Relaxed surfaces of MgBr2O6H12 (C2/m)

Miller indices refer to the conventional cell with roughly a = 10.2 Å, b = 7.2 Å, c = 6.1 Å, beta = 93.4°. A slab's termination, or an adsorbate's site, needn't be the most stable one. Unless it was free, the lattice is the bulk crystal's, which may come from another functional.

A (110) slab (4 Br, 24 H, 2 Mg and 12 O atoms), relaxed in r2SCAN+rVV10:
42
Lattice="6.1713 0 0 -0.2573 6.245 0 0 0 23.7779" pbc="T T F"
H 1.431 6.089 7.136
Br 2.217 3.615 7.189
H 4.394 1.439 7.329
H 1.476 1.383 7.389
O 1.055 0.504 7.462
H 5.978 3.971 7.599
H 4.408 4.223 7.688
O 5.278 4.455 8.067
O 4.361 0.951 8.159
H 3.858 1.521 8.772
Mg 5.742 6.208 9.028
H 1.664 4.61 9.348
O 1.178 5.232 9.923
O 0.291 1.678 10.048
H 1.179 1.949 10.352
H 5.807 2.235 10.496
O 4.462 5.659 10.541
H 4.057 4.777 10.623
H 1.017 4.765 10.765
Br 3.351 2.503 10.904
H 4.12 0.058 10.951
H 6.057 0.107 12.827
Br 0.398 3.907 12.874
H 2.732 1.645 13.013
O 5.459 0.751 13.237
H 5.863 1.633 13.155
H 4.114 4.175 13.282
H 2.57 4.461 13.425
O 3.458 4.732 13.73
O 2.57 1.178 13.855
H 2.085 1.8 14.43
Mg 4.178 0.202 14.75
H -0.109 4.889 15.006
O 5.559 5.459 15.619
O 4.642 1.956 15.711
H 5.512 2.187 16.09
H 3.942 2.439 16.179
O 2.694 5.907 16.316
H 2.273 5.027 16.389
H 5.526 4.972 16.449
H 2.318 0.321 16.642
Br 1.532 2.795 16.589

A (001) slab (4 Br, 24 H, 2 Mg and 12 O atoms), relaxed in r2SCAN+rVV10:
42
Lattice="6.1713 0 0 -2.1651 5.779 0 0 0 25.4385" pbc="T T F"
Br 3.781 1.657 7.156
H 0.016 1.53 7.604
H 2.579 5.227 7.604
H 1.588 1.385 7.804
H 3.266 3.806 7.804
H 0.087 4.218 8.145
O 0.716 1.305 8.241
O 3.035 4.651 8.241
O -0.251 4.452 9.012
H 4.256 1.328 9.545
Mg -1.883 5.583 9.604
H 0.336 4.045 9.67
O 4.845 0.919 10.204
O 1.538 0.73 10.943
O 3.862 4.082 10.943
H 4.523 1.143 11.092
H 1.364 1.612 11.323
H 2.975 3.936 11.323
H 2.119 0.255 11.557
H 4.511 3.705 11.557
Br 0.82 3.71 12.075
Br 3.959 1.534 13.364
H 0.268 1.539 13.882
H 2.659 4.989 13.882
H 1.803 1.308 14.116
H 3.414 3.632 14.116
H 0.255 4.101 14.346
O 0.916 1.161 14.495
O 3.24 4.514 14.495
O -0.067 4.325 15.235
H 4.442 1.199 15.769
Mg -1.675 5.44 15.834
H 0.522 3.916 15.894
O 5.029 0.792 16.426
O 1.743 0.593 17.198
O 4.063 3.938 17.198
H 4.691 1.026 17.293
H 1.512 1.438 17.635
H 3.19 3.859 17.635
H 2.199 0.016 17.835
H 4.762 3.714 17.835
Br 0.997 3.587 18.283

A (111) slab (6 Br, 36 H, 3 Mg and 18 O atoms), relaxed in r2SCAN+rVV10:
63
Lattice="6.1713 0 0 -2.4224 8.629 0 0 0 27.6382" pbc="T T F"
H 1.343 8.446 7.248
O 0.819 8.378 8.052
H 2.742 0.584 8.15
O 3.612 7.708 8.732
H -1.962 8.468 8.849
H 4.143 6.916 8.943
O 1.479 5.814 9.215
Br 1.427 2.071 9.341
H 0.61 5.387 9.337
H 2.156 5.135 9.37
Mg 1.816 7.763 9.788
H 5.433 1.586 10.015
Br 4.58 4.731 9.98
H 3.896 1.803 10.085
O 4.593 1.149 10.263
H 2.026 0.188 10.832
O 0.015 7.939 10.761
H 1.175 3.357 11.271
H 3.465 6.45 11.444
O 2.737 7.094 11.479
H -0.174 7.461 11.593
H 4.1 3.663 11.967
H 0.433 4.541 11.978
O 1.158 3.906 12.077
H 2.824 7.627 12.293
O 3.883 3.233 12.819
H 4.463 2.463 12.926
O 1.753 1.347 13.303
Br -0.674 6.369 13.542
H 2.439 0.71 13.567
H 0.895 0.962 13.566
Mg 2.098 3.34 13.819
Br 4.871 0.312 14.096
H 3.302 5.719 14.072
H 1.758 5.971 14.071
O 2.444 5.334 14.336
H -0.266 4.218 14.713
O 0.314 3.448 14.82
H -1.05 7.683 15.345
O 3.039 2.775 15.561
H 3.764 2.14 15.66
H 0.097 3.018 15.671
H 1.948 7.849 16.045
H 0.732 0.231 16.194
O -0.963 8.216 16.159
H 3.022 3.324 16.367
H 2.171 6.493 16.806
O 1.759 7.371 16.877
O -0.397 5.532 17.375
H 0.301 4.878 17.553
H -1.236 5.095 17.623
Br -0.383 1.95 17.659
Mg -0.041 7.547 17.85
H 3.587 1.294 18.301
H 2.041 1.546 18.268
Br 2.77 4.61 18.297
O 2.718 0.867 18.423
H 3.803 8.394 18.695
H 3.737 6.842 18.789
O -1.837 7.602 18.906
H 1.455 6.097 19.488
O 0.955 6.932 19.587
H 0.432 6.864 20.39

A (021) slab (8 Br, 48 H, 4 Mg and 24 O atoms), relaxed in r2SCAN+rVV10 with the first 42 atoms held:
84
Lattice="8.6009 0 0 2.9887 8.4496 0 0 0 28.8634" pbc="T T F"
Br 2.809 5.848 11.704
O 7.18 4.492 11.779
H 0.712 0.591 11.912
H 7.128 3.551 12.008
H 5.292 0.78 12.118
O 1.609 0.416 12.256
H 6.789 5.003 12.513
O 4.442 0.621 12.566
H 4.608 7.966 12.619
Mg 2.875 1.909 12.9
H 9.919 4.12 12.941
H 7.42 8.148 12.859
O 1.307 3.197 13.234
H 4.13 4.302 13.181
H 10.55 7.265 13.287
O 4.14 3.403 13.544
H 9.058 3.038 13.682
H 7.222 0.267 13.792
H 5.037 3.228 13.888
O 10.159 7.776 14.021
Br 5.929 6.421 14.096
O 2.822 1.222 14.842
Br 7.052 2.577 14.767
H 7.944 5.77 14.975
H 2.77 0.281 15.072
H 3.923 5.96 15.181
O 8.841 5.595 15.319
H 2.431 1.733 15.576
O 3.073 5.801 15.63
H 8.852 4.696 15.682
H 3.062 4.878 15.922
H 5.562 0.85 16.005
Mg 10.107 7.089 15.963
H 8.373 1.032 16.244
O 8.539 8.377 16.297
H 6.192 3.995 16.35
O 8.384 0.132 16.608
H 7.69 8.218 16.746
H 5.853 5.447 16.855
H 3.668 8.407 16.952
O 5.801 4.506 17.085
Br 1.571 3.15 17.16
H 8.132 5.74 7.43
O 7.313 5.896 7.91
H 7.177 6.87 7.895
H 5.558 3.479 8.488
Br 4.077 0.628 8.642
O 5.937 3.653 9.356
O 8.87 3.919 9.582
H 6.12 2.771 9.742
H 8.657 3.002 9.839
Mg 7.234 5.214 9.882
H 5.774 7.451 9.907
H 8.381 7.625 10.042
H 9.694 4.112 10.054
O 5.673 6.507 10.13
H 3.299 1.992 10.24
O 8.492 6.746 10.455
H 4.808 6.381 10.558
H 3.421 3.456 10.792
H 9.411 6.68 10.77
O 2.972 2.611 10.934
Br 7.316 1.273 11.048
Br 5.665 7.725 17.815
O 10.009 6.387 17.929
H 3.57 2.318 18.093
H 9.56 5.542 18.072
H 8.173 2.617 18.305
O 4.489 2.252 18.408
H 9.682 7.006 18.623
O 7.308 2.49 18.733
H 4.6 1.373 18.821
H 3.288 4.885 18.81
H 7.207 1.547 18.957
Mg 5.747 3.783 18.982
H 4.325 5.995 19.024
H 6.861 6.227 19.121
O 4.111 5.079 19.281
O 7.044 5.345 19.507
Br 8.904 8.37 20.221
H 7.423 5.519 20.375
H 5.804 2.128 20.968
O 5.668 3.102 20.953
H 4.849 3.258 21.434

A (010) slab (6 Br, 36 H, 3 Mg and 18 O atoms), relaxed in r2SCAN+rVV10:
63
Lattice="6.2503 0 0 0.5081 10.1309 0 0 0 25.5578" pbc="T T F"
H 4.295 0.379 7.652
H 2.463 9.752 7.652
O 1.401 0.362 7.916
O 5.357 9.769 7.916
H 1.971 1.135 8.112
H 4.787 8.996 8.112
Br 2.696 3.029 9.201
Br 4.063 7.102 9.201
O 5.768 1.988 9.321
H 4.89 2.418 9.348
H 1.868 7.713 9.348
O 0.99 8.143 9.321
Mg 0 0 9.416
H 0.2 2.675 9.37
H 6.558 7.456 9.37
H 1.959 4.79 10.633
H 4.8 5.341 10.633
H 2.018 1.181 10.735
H 4.74 8.95 10.735
O 1.366 0.469 10.864
O 5.392 9.661 10.864
H 4.466 3.968 11.317
O 5.117 4.686 11.281
O 1.641 5.445 11.281
H 2.292 6.163 11.317
H 4.493 0.201 11.458
H 2.266 9.93 11.458
Br 3.883 1.944 12.779
H 0.134 2.358 12.779
H 1.666 2.704 12.779
O 0.771 3.087 12.779
Mg 0.254 5.065 12.779
O 5.988 7.044 12.779
H 5.092 7.426 12.779
H 6.625 7.773 12.779
Br 2.876 8.187 12.779
H 4.493 0.201 14.1
H 2.266 9.93 14.1
H 4.466 3.968 14.241
H 2.292 6.163 14.241
O 5.117 4.686 14.277
O 1.641 5.445 14.277
O 1.366 0.469 14.694
O 5.392 9.661 14.694
H 2.018 1.181 14.823
H 4.74 8.95 14.823
H 1.959 4.79 14.925
H 4.8 5.341 14.925
Mg 0 0 16.142
O 5.768 1.988 16.237
H 4.89 2.418 16.21
H 0.2 2.675 16.188
H 6.558 7.456 16.188
H 1.868 7.713 16.21
O 0.99 8.143 16.237
Br 2.696 3.029 16.356
Br 4.063 7.102 16.356
H 1.971 1.135 17.446
H 4.787 8.996 17.446
O 1.401 0.362 17.642
O 5.357 9.769 17.642
H 4.295 0.379 17.906
H 2.463 9.752 17.906
